Relaxed crystal structures

SrZn2 (Imma), relaxed in PBE:
{"group": "Imma", "cell": {"a": 4.765, "b": 7.771, "c": 7.848}, "sites": [["Sr", "4e", 0, 0.25, 0.05], ["Zn", "8h", 0, 0.0652, 0.6649]]}

Cs2SrPt2 (Ibam), relaxed in PBE:
{"group": "Ibam", "cell": {"a": 8.396, "b": 13.429, "c": 7.562}, "sites": [["Sr", "4a", 0, 0, 0.25], ["Cs", "8j", 0.1261, 0.3509, 0], ["Pt", "8j", 0.2147, 0.1019, 0]]}

RbSrBi (P4/nmm), relaxed in PBE:
{"group": "P4/nmm", "origin": 2, "cell": {"a": 5.76, "c": 8.852}, "sites": [["Sr", "2a", 0.75, 0.25, 0], ["Rb", "2c", 0.25, 0.25, 0.6296], ["Bi", "2c", 0.25, 0.25, 0.2058]]}

KSrBi (F-43m), relaxed in PBE:
{"group": "F-43m", "cell": {"a": 8.185}, "sites": [["Sr", "4a", 0, 0, 0], ["K", "4b", 0.5, 0.5, 0.5], ["Bi", "4c", 0.25, 0.25, 0.25]]}

Cs2SrAuBi (P4/nmm), relaxed in PBE:
{"group": "P4/nmm", "origin": 2, "cell": {"a": 6.041, "c": 13.237}, "sites": [["Sr", "2a", 0.75, 0.25, 0], ["Cs", "4f", 0.75, 0.25, 0.3338], ["Bi", "2c", 0.25, 0.25, 0.1284], ["Au", "2c", 0.25, 0.25, 0.5097]]}

NaSrBi (P-62m), relaxed in PBE:
{"group": "P-62m", "cell": {"a": 8.447, "c": 4.983}, "sites": [["Sr", "3g", 0.5827, 0, 0.5], ["Na", "3f", 0.2413, 0, 0], ["Bi", "2c", "1/3", "2/3", 0], ["Bi", "1b", 0, 0, 0.5]]}

NaSrBi (F-43m), relaxed in PBE:
{"group": "F-43m", "cell": {"a": 7.8}, "sites": [["Sr", "4a", 0, 0, 0], ["Na", "4b", 0.5, 0.5, 0.5], ["Bi", "4c", 0.25, 0.25, 0.25]]}

KNaSr2Bi2 (I-42d), relaxed in PBE:
{"group": "I-42d", "cell": {"a": 7.999, "c": 15.985}, "sites": [["Na", "4a", 0, 0, 0], ["K", "4b", 0, 0, 0.5], ["Sr", "8c", 0, 0, 0.2499], ["Bi", "8d", 0.2365, 0.25, 0.125]]}
